Relaxed structures: amorphous C35B30N19Si16 at 2.620 g/cm³

A learned potential made each cell by melting and quenching, and DFT then relaxed it at 0 K.

A cell of the glass, at a fixed density (B29C34N19Si16), relaxed in r2SCAN+rVV10:
98
Lattice="9.694 0 0 0 9.694 0 0 0 9.694" pbc="T T T"
B 3.326 0.856 0.094
N 2.545 6.56 0.394
B 9.669 7.935 0.406
C 3.632 9.089 0.419
Si 1.874 3.089 0.55
B 4.033 3.247 0.586
C 6.467 8.931 0.711
C 8.901 9.527 0.736
C 6.872 7.45 0.764
N 5.347 3.78 0.943
B 9.69 1.214 1.02
B 8.699 5.607 1.08
C 3.253 2.007 1.17
N 9.648 6.717 1.236
B 4.957 9.068 1.304
C 7.571 9.645 1.44
N 1.306 4.269 1.682
Si 1.492 6.034 1.683
B 4.956 4.567 2.084
N 8.514 4.744 2.226
N 9.586 1.937 2.28
B 6.702 7.448 2.334
C 4.872 0.481 2.486
C 7.335 0.809 2.544
B 3.621 1.397 2.547
N 5.24 7.625 2.609
Si 0.067 3.655 2.721
B 4.873 6.206 2.75
C 6.034 1.19 2.97
B 3.432 5.518 3.018
B 8.504 1.579 3.149
C 5.907 5.098 3.322
N 2.169 6.286 3.251
C 3.724 4.096 3.521
Si 7.683 5.529 3.48
N 7.599 7.266 3.473
B 5.217 3.719 3.671
Si 4.736 8.822 3.767
C 3.081 1.655 4
C 5.793 2.239 4.066
B 2.788 3.136 4.327
B 4.618 5.427 4.28
N 3.109 8.737 4.343
C 8.433 2.329 4.487
C 9.313 3.611 4.594
Si 2.495 7.144 4.728
B 2.527 0.353 4.754
B 4.456 1.973 4.829
B 6.993 2.774 4.922
C 8.316 4.775 4.979
Si 7.366 7.999 5.059
N 5.852 8.88 5.079
N 8.628 9.193 5.332
C 4.066 6.031 5.603
C 2.326 3.711 5.75
C 7.115 4.088 5.708
N 1.522 0.392 5.778
N 1.183 7.303 5.84
Si 8.439 1.171 5.905
Si 0.413 8.8 6.081
Si 0.575 3.658 6.176
B 3.117 4.964 6.317
B 8.522 5.619 6.28
C 4.185 2.155 6.351
C 7.415 6.735 6.511
Si 6.133 5.243 6.607
Si 5.658 9.689 6.612
C 3.406 3.31 6.708
N 6.981 1.138 6.798
B 3.962 6.832 7.009
C 4.193 1.024 7.122
N 9.658 2.137 7.061
C 9.685 5.141 7.231
Si 1.363 0.888 7.494
Si 1.161 6.559 7.462
C 2.872 5.906 7.616
C 4.497 8.022 7.832
B 7.05 7.418 7.885
C 5.869 8.382 7.949
C 0.219 9.175 7.933
B 3.936 4.096 7.957
N 5.389 4.508 8.007
C 3.165 0.636 8.181
B 6.931 1.275 8.284
B 8.901 4.741 8.488
C 3.467 8.754 8.594
Si 9.039 2.792 8.656
C 0.782 7.979 8.769
B 8.574 9.298 8.829
N 7.349 2.511 8.947
B 6.688 9.407 8.887
B 2.88 5.556 9.145
C 3.112 4.028 9.312
Si 6.474 4.026 9.323
C 7.25 6.774 9.327
C 7.827 5.378 9.454
B 2.402 7.991 9.503
N 0.602 2.027 9.624

A cell of the glass, at a fixed density (B31C36N19Si16), relaxed in r2SCAN+rVV10:
102
Lattice="9.7956 0 0 0 9.7956 0 0 0 9.7956" pbc="T T T"
C 4.339 3.008 0.06
C 4.512 6.921 0.611
C 6.636 8.149 0.685
Si 2.178 0.785 0.828
N 1.202 3.623 0.793
N 8.814 5.631 0.756
B 3.661 5.631 0.933
C 8.98 9.159 0.935
C 1.998 6.019 1.034
Si 9.561 2.6 1.073
Si 7.415 4.71 1.163
C 5.668 7.225 1.286
C 7.885 8.246 1.345
N 7.868 3.079 1.381
B 8.805 6.869 1.525
B 1.394 4.739 1.721
Si 4.458 2.807 1.924
B 0.225 9.249 2.036
C 1.83 9.177 1.989
C 2.965 1.686 2.266
Si 1.709 7.295 2.295
B 7.281 2.204 2.42
C 4.247 4.763 2.399
N 5.861 1.84 2.558
B 2.987 0.168 2.746
N 0.064 1.995 2.693
Si 5.606 6.029 2.762
C 9.695 7.058 2.765
N 7.082 5.209 2.858
B 7.88 8.653 2.92
B 3.016 5.27 3.204
Si 1.626 2.464 3.344
C 1.672 4.367 3.34
C 9.371 8.519 3.286
N 4.097 9.401 3.441
B 8.618 1.836 3.476
N 2.867 6.758 3.48
Si 5.609 0.466 3.669
N 6.746 8.937 3.73
B 9.255 6.074 3.932
C 8.011 5.169 3.988
Si 3.84 7.897 4.262
N 5.35 6.921 4.375
B 1.009 4.93 4.628
C 0.198 8.737 4.556
B 0.994 0.121 4.698
B 6.399 7.983 4.795
C 1.496 1.502 4.924
N 8.613 1.703 4.918
C 7.779 4.455 5.176
C 0.349 6.172 5.204
N 5.688 0.996 5.32
C 6.656 3.615 5.473
C 5.373 4.114 5.51
B 0.537 7.656 5.513
B 0.078 1.727 5.673
Si 7.146 1.821 5.921
C 4.208 3.426 5.927
Si 5.014 5.857 5.864
N 3.531 8.303 5.89
C 2.574 1.017 5.986
Si 4.277 1.681 5.998
C 0.46 4.829 6.072
B 2.417 9.233 6.105
B 8.818 4.379 6.413
B 6.752 7.703 6.428
N 3.399 5.721 6.541
C 1.237 8.297 6.748
B 3.262 4.27 6.752
N 5.966 6.632 7.024
N 0.222 1.845 7.064
Si 2.756 7.253 7.065
B 1.212 4.782 7.42
Si 1.872 1.852 7.538
B 7.995 7.876 7.513
C 7.497 1.415 7.745
C 2.253 3.682 7.802
C 8.47 3.907 7.946
C 0.511 8.897 7.903
C 8.952 8.973 7.936
B 8.944 2.24 8.053
C 6.392 2.281 8.341
B 6.626 6.084 8.259
N 7.965 6.64 8.263
N 0.915 5.81 8.422
C 7.663 0.064 8.528
B 6.958 3.709 8.452
B 1.868 9.085 8.633
C 4.203 0.591 8.801
C 2.647 0.662 8.842
Si 9.071 5.479 8.825
B 5.015 1.942 8.879
C 2.648 7.723 8.861
C 4.875 9.192 8.973
B 6.417 9.058 9.202
C 6.22 4.911 9.273
B 1.782 6.491 9.366
B 4.049 7.939 9.379
N 9.474 1.599 9.485
B 8.763 0.332 9.611
Si 2.679 3.774 9.567
B 4.801 4.492 9.748

A cell of the glass, at a fixed density (B29C34N19Si16), relaxed in r2SCAN+rVV10:
98
Lattice="9.694 0 0 0 9.694 0 0 0 9.694" pbc="T T T"
Si 3.519 4.463 0.053
Si 7.332 4.545 0.125
C 4.67 5.851 0.086
N 8.99 5.014 0.213
B 6.169 6.084 0.241
N 8.147 1.26 0.317
Si 3.267 2.079 0.569
B 9.199 2.126 0.653
Si 8.756 7.596 0.777
B 1.099 2.543 1.272
N 5.747 9.499 1.302
N 3.557 3.496 1.525
B 9.627 5.245 1.519
C 1.586 9.452 1.55
N 6.875 3.713 1.638
C 5.214 5.73 1.599
C 3.736 7.697 1.589
Si 7.343 0.399 1.68
C 2.095 1.205 1.692
N 8.65 8.998 1.82
N 9.283 6.523 2.032
B 4.61 8.949 2.009
B 0.778 4.02 2.247
C 9.386 2.736 2.314
B 7.697 2.764 2.326
B 5.748 4.411 2.29
C 4.546 6.714 2.339
B 0.215 9.511 2.344
B 2.56 8.424 2.552
B 2.636 3.317 2.715
N 7.179 1.514 2.929
C 2.506 1.761 3.067
N 3.898 9.354 3.281
B 3.791 1.124 3.609
C 0.002 2.046 3.63
C 1.891 4.364 3.572
Si 9.667 6.982 3.668
C 0.231 0.559 3.75
C 5.421 4.305 3.812
C 4.554 6.647 3.822
C 1.771 7.544 3.818
C 1.383 1.56 4.035
Si 2.737 5.953 4.07
N 4.811 1.784 4.304
C 5.602 5.675 4.319
Si 6.392 1.042 4.4
B 0.579 4.227 4.421
C 8.686 8.325 4.478
B 4.971 3.214 4.665
Si 4.44 8.374 4.689
C 9.347 5.464 4.77
C 9.095 9.592 4.779
C 9.511 2.858 4.939
N 6.044 9.037 4.949
B 7.884 4.913 5.046
C 6.729 5.998 5.023
B 1.19 2.22 5.448
Si 7.259 7.769 5.435
B 1.75 7.985 5.352
C 8.159 3.229 5.611
C 7.331 1.811 5.772
B 8.585 0.792 6.017
C 3.126 5.689 6.059
C 3.121 8.386 6.069
C 3.966 4.774 6.224
C 4.71 3.611 6.334
B 0.095 5.793 6.27
C 0.944 7.164 6.434
N 1.884 2.209 6.724
B 2.51 6.969 6.656
B 8.344 3.909 7.038
N 4.433 0.983 7.114
C 8.017 7.772 7.09
Si 6.102 1.327 7.154
Si 3.533 2.424 7.187
B 5.952 3.656 7.28
N 9.545 4.751 7.281
C 9.132 0.572 7.509
Si 3.523 9.282 7.652
B 9.136 8.652 7.771
B 1.161 7.322 7.942
Si 1.017 1.409 8.04
C 7.135 3.808 8.071
B 7.478 7.303 8.266
N 6.675 0.353 8.377
N 2.169 0.203 8.644
B 8.025 0.795 8.652
N 4.434 8.355 8.742
N 3.629 2.924 8.831
Si 0.513 4.418 8.872
B 2.337 6.619 8.942
C 0.296 8.098 9.077
N 2.033 5.218 9.191
C 0.622 2.635 9.391
Si 5.899 8.838 9.365
B 3.748 7.26 9.682
C 7.037 7.398 9.655
B 1.438 9.066 9.691

A cell of the glass, at a fixed density (B31C36N19Si16), relaxed in r2SCAN+rVV10:
102
Lattice="9.7956 0 0 0 9.7956 0 0 0 9.7956" pbc="T T T"
C 8.384 7.863 0.222
Si 6.764 4.087 0.324
B 6.739 7.505 0.492
C 7.667 2.389 0.554
Si 3.802 5.06 0.621
N 7.99 5.334 0.578
B 6.319 1.508 0.724
N 1.331 2.804 0.687
B 4.74 0.296 0.773
B 4.88 7.858 0.777
Si 1.139 1.091 0.857
C 3.736 8.907 1.033
C 9.025 0.414 1.183
N 5.374 4.671 1.237
B 1.347 6.268 1.311
C 9.118 7.818 1.498
C 8.479 1.707 1.627
C 5.957 7.456 1.877
C 5.658 0.858 1.988
C 2.469 5.348 1.958
B 8.381 5.621 1.973
C 9.697 6.586 2.135
C 9.328 9.092 2.138
Si 1.725 3.635 2.189
C 1.899 0.507 2.411
Si 5.74 5.743 2.542
B 3.248 9.38 2.464
Si 6.45 8.977 2.789
B 0.867 9.279 2.895
C 8.55 2.026 3.036
N 2.984 2.783 3.008
N 7.381 5.371 3.046
B 2.322 1.568 3.479
C 0.436 3.845 3.469
B 2.924 5.625 3.452
B 8.304 9.217 3.473
B 5.394 1.039 3.564
C 9.039 3.197 3.759
C 8.274 0.931 3.914
C 4.428 5.369 3.885
Si 0.439 6.918 3.936
N 1.098 8.489 4.038
B 4.049 9.142 4.057
Si 3.923 3.522 4.263
C 5.54 9.397 4.292
C 1.861 5.834 4.613
C 5.121 2.169 4.694
B 0.948 4.576 4.715
Si 7.432 5.445 4.758
N 2.046 1.346 4.868
B 8.248 8.366 4.952
N 8.781 6.86 5.073
B 8.646 3.662 5.204
Si 1.794 9.474 5.239
B 6.495 2.509 5.311
B 4.785 5.993 5.287
N 3.395 8.934 5.325
B 7.798 1.122 5.361
N 6.173 6.269 5.638
C 6.108 9.491 5.639
C 7.125 3.822 5.857
N 9.786 4.46 5.933
C 2.325 6.217 5.979
C 7.493 9.323 6.038
Si 2.488 2.57 6.076
B 4.756 1.608 6.158
B 7.966 2.507 6.319
C 3.668 6.342 6.281
Si 9.336 6.148 6.621
C 5.256 0.205 6.723
B 3.966 9.096 6.651
N 0.983 9.205 6.699
C 1.283 6.59 7.045
N 3.953 2.387 7.056
B 6.491 6.454 7.073
N 1.175 2.176 7.246
B 1.728 8.058 7.211
C 4.06 7.123 7.43
Si 0.246 3.555 7.465
B 7.226 4.212 7.542
B 7.466 0.118 7.559
C 7.851 5.91 7.747
N 8.367 3.035 7.773
C 3.172 8.278 7.761
Si 0.643 0.612 7.852
C 6.042 0.488 7.978
C 5.35 7.009 7.964
C 8.682 0.563 8.437
N 6.096 3.883 8.509
B 1.451 5.957 8.518
Si 4.675 2.797 8.567
N 1.118 4.509 8.586
B 8.2 2.005 8.867
N 1.573 0.203 9.267
C 5.408 1.076 9.275
B 8.105 6.357 9.306
C 5.587 7.366 9.306
B 1.941 3.596 9.402
N 3.412 3.752 9.379
Si 2.558 8.536 9.473
C 1.77 6.821 9.738
B 8.614 9.442 9.666

A cell of the glass, at a fixed density (B29C34N19Si16), relaxed in r2SCAN+rVV10:
98
Lattice="9.694 0 0 0 9.694 0 0 0 9.694" pbc="T T T"
C 6.757 7.122 0.123
N 0.349 8.748 0.105
C 1.716 4.097 0.332
Si 8.283 6.086 0.266
C 7.488 4.33 0.353
N 2.236 1.245 0.526
B 6.25 0.346 0.597
N 4.108 8.228 0.633
Si 0.745 0.465 0.978
B 5.989 4.912 1.142
C 5.925 6.519 1.053
Si 7.231 2.698 1.337
B 0.625 7.849 1.338
C 9.091 1.872 1.436
N 2.021 6.91 1.403
Si 2.245 2.693 1.511
Si 1.05 5.369 1.563
C 9.295 6.627 1.703
B 4.964 7.618 1.748
C 6.896 9.555 1.865
B 8.174 0.696 2.265
N 0.982 9.006 2.282
N 3.45 3.471 2.542
B 0.505 2.628 2.647
B 2.836 7.503 2.577
C 5.96 8.662 2.587
Si 5.13 3.987 2.674
N 6.279 2.636 2.77
N 4.051 6.891 2.864
C 0.889 4.214 3.028
C 2.15 8.892 2.956
B 8.866 6.678 3.182
B 2.484 4.125 3.387
C 2.634 0.313 3.644
C 8.629 0.902 3.675
B 5.176 6.632 3.713
B 1.696 1.559 3.877
C 6.083 7.864 3.927
C 0.149 1.691 4
B 5.295 9.325 3.975
C 8.322 5.501 4.072
Si 7.021 1.934 4.183
C 0.159 4.882 4.224
C 5.487 5.104 4.183
C 3.887 0.269 4.307
B 7.022 4.656 4.406
C 8.97 7.807 4.367
B 8.527 9.362 4.529
C 2.797 4.81 4.733
B 7.324 8.087 4.766
B 1.342 5.684 4.87
N 7.407 3.385 5.049
C 6.227 0.511 5.113
B 4.249 5.381 5.125
B 8.138 6.586 5.183
C 1.839 2.512 5.305
C 0.316 2.169 5.508
Si 9.034 3.702 5.51
C 7.427 9.403 5.524
C 3.968 0.932 5.583
N 1.406 6.892 5.634
B 0.297 7.858 5.639
C 2.303 3.9 5.771
C 5.246 0.79 6.123
B 2.643 1.472 6.198
N 4.294 6.295 6.273
C 7.489 6.749 6.575
Si 2.6 6.41 6.881
B 7.805 8.62 6.875
C 9.535 8.753 6.873
Si 0.197 0.942 7.005
N 9.139 4.611 6.954
C 2.172 4.553 7.103
Si 5.791 6.484 7.189
N 1.945 1.125 7.415
B 8.61 5.867 7.37
B 5.453 0.256 7.537
B 0.684 4.272 7.712
C 6.853 9.292 7.978
N 8.668 1.56 8.169
N 2.159 7.395 8.226
Si 0.469 7.903 8.349
N 4.348 0.16 8.451
B 7.374 1.015 8.493
N 9.23 6.451 8.553
Si 3.078 1.283 8.709
N 4.02 2.799 8.778
Si 3.079 4.263 8.789
C 0.662 3.69 9.049
B 5.44 2.922 9.138
B 5.451 5.772 9.054
N 3.949 5.691 9.195
C 6.119 4.327 9.309
Si 8.949 2.761 9.394
B 6.622 8.603 9.371
C 6.452 1.756 9.62
B 4.83 9.157 9.604
Si 3.044 7.07 9.656

A cell of the glass, at a fixed density (B31C36N19Si16), relaxed in r2SCAN+rVV10:
102
Lattice="9.7956 0 0 0 9.7956 0 0 0 9.7956" pbc="T T T"
N 4.546 0.461 -0.001
C 8.819 2.657 0.005
Si 2.852 0.646 0.052
C 0.786 5.043 0.151
C 9.045 5.334 0.245
C 0.796 8.535 0.207
Si 0.811 3.068 0.332
B 5.807 3.163 0.297
C 5.643 8.029 0.438
B 3.539 4.41 0.586
B 5.899 6.555 0.71
N 6.422 1.908 0.79
N 4.496 3.343 0.856
B 7.861 1.851 0.993
B 5.447 0.832 1.13
B 1.916 7.558 1.106
C 8.111 8.515 1.326
B 6.568 8.783 1.325
B 1.51 5.852 1.559
C 2.264 0.29 1.676
C 8.805 5.618 1.679
B 1.101 9.019 1.705
C 2.843 4.923 1.984
C 2.645 8.67 1.978
C 1.063 2.635 2.105
C 6.024 6.047 2.218
B 8.925 9.511 2.226
C 8.498 1.176 2.261
B 4.308 2.822 2.258
B 2.251 3.565 2.498
B 7.459 5.265 2.52
C 0.163 5.882 2.472
C 5.631 9.733 2.46
C 1.921 1.344 2.658
B 9.452 2.318 2.739
Si 7.458 7.333 2.763
C 3.058 2.22 3.034
Si 4.464 5.21 3.128
N 0.356 9.137 3.078
C 3.19 8.402 3.249
Si 7.1 0.525 3.44
C 4.927 3.433 3.539
B 4.649 8.933 3.598
B 1.024 0.606 3.708
C 7.811 4.33 3.748
B 9.084 3.424 3.869
C 9.71 6.185 3.951
N 7.536 8.677 3.979
B 8.02 5.868 4.238
N 2.431 7.778 4.17
B 3.66 2.723 4.316
Si 0.638 7.812 4.301
Si 6.451 3.35 4.505
N 6.879 1.619 4.752
N 3.966 5.543 4.807
N 0.254 3.724 4.896
N 0.97 0.921 5.067
C 4.853 8.456 5.139
B 9.757 5.136 5.155
N 7.055 6.461 5.255
Si 3.506 7.062 5.403
Si 6.703 8.124 5.355
Si 1.152 2.558 5.754
C 3.088 2.76 5.823
N 0.559 8.397 5.954
C 5.956 4.159 6.138
B 6.178 5.747 6.105
B 1.236 9.699 6.094
Si 4.101 4.323 6.171
Si 6.583 1.064 6.362
B 3.55 1.371 6.518
C 9.244 5.629 6.517
N 4.871 0.843 6.606
B 4.743 9.159 6.585
N 7.174 9.19 6.668
C 2.749 6.35 7.015
C 2.372 0.352 7.135
Si 0.109 7.19 7.171
N 0.453 2.18 7.317
N 7.419 2.091 7.406
Si 7.097 3.781 7.525
C 8.404 5.131 7.461
C 3.704 5.396 7.692
C 1.608 6.384 7.799
Si 5.22 6.504 7.825
B 8.017 8.902 7.802
B 1.586 1.533 7.942
C 4.429 8.333 7.891
B 2.856 8.852 8.031
Si 8.832 1.676 8.261
N 8.581 7.576 8.372
N 8.694 0.001 8.673
B 8.056 6.114 8.73
C 1.739 5.471 8.91
C 3.067 4.995 8.983
N 1.948 1.973 9.241
C 6.438 5.818 9.191
C 1.953 8.741 9.227
C 6.638 4.242 9.315
B 4.882 8.922 9.283
B 9.016 8.509 9.612
B 8.148 4.041 9.704
